Relaxed crystal structures

BaNi3O7 (R-3), relaxed in r2SCAN+U:
{"group": "R-3", "cell": {"a": 7.397, "c": 18.057}, "sites": [["Ba", "6c", 0, 0, 0.1523], ["Ni", "18f", 0.7159, 0.5723, -0.001], ["O", "18f", 0.5273, 0.6246, 0.9462], ["O", "18f", 0.2659, 0.2136, 0.9442], ["O", "6c", 0, 0, 0.3863]]}

Ba8Ni3Ta4O24 (R-3m), relaxed in r2SCAN+U:
{"group": "R-3m", "cell": {"a": 5.79, "c": 57.49}, "sites": [["Ba", "6c", 0, 0, 0.3114], ["Ba", "6c", 0, 0, 0.3922], ["Ba", "6c", 0, 0, 0.2274], ["Ba", "6c", 0, 0, 0.1533], ["Ni", "3a", 0, 0, 0], ["Ni", "6c", 0, 0, 0.0415], ["Ta", "6c", 0, 0, 0.0868], ["Ta", "6c", 0, 0, 0.4615], ["O", "18h", 0.1438, 0.8562, 0.0207], ["O", "18h", 0.8525, 0.1475, 0.0618], ["O", "18h", 0.168, 0.832, 0.103], ["O", "18h", 0.4979, 0.5021, 0.1429]]}

Ba10Ni5Ta4O30 (R-3m), relaxed in r2SCAN+U:
{"group": "R-3m", "cell": {"a": 5.764, "c": 71.903}, "sites": [["Ba", "6c", 0, 0, 0.3497], ["Ba", "6c", 0, 0, 0.283], ["Ba", "6c", 0, 0, 0.4135], ["Ba", "6c", 0, 0, 0.2154], ["Ba", "6c", 0, 0, 0.1559], ["Ni", "3a", 0, 0, 0], ["Ni", "6c", 0, 0, 0.0331], ["Ni", "6c", 0, 0, 0.0663], ["Ta", "6c", 0, 0, 0.1026], ["Ta", "6c", 0, 0, 0.4691], ["O", "18h", 0.8554, 0.1446, 0.0165], ["O", "18h", 0.1446, 0.8554, 0.0496], ["O", "18h", 0.8521, 0.1479, 0.0825], ["O", "18h", 0.1683, 0.8317, 0.1156], ["O", "18h", 0.4984, 0.5016, 0.1476]]}
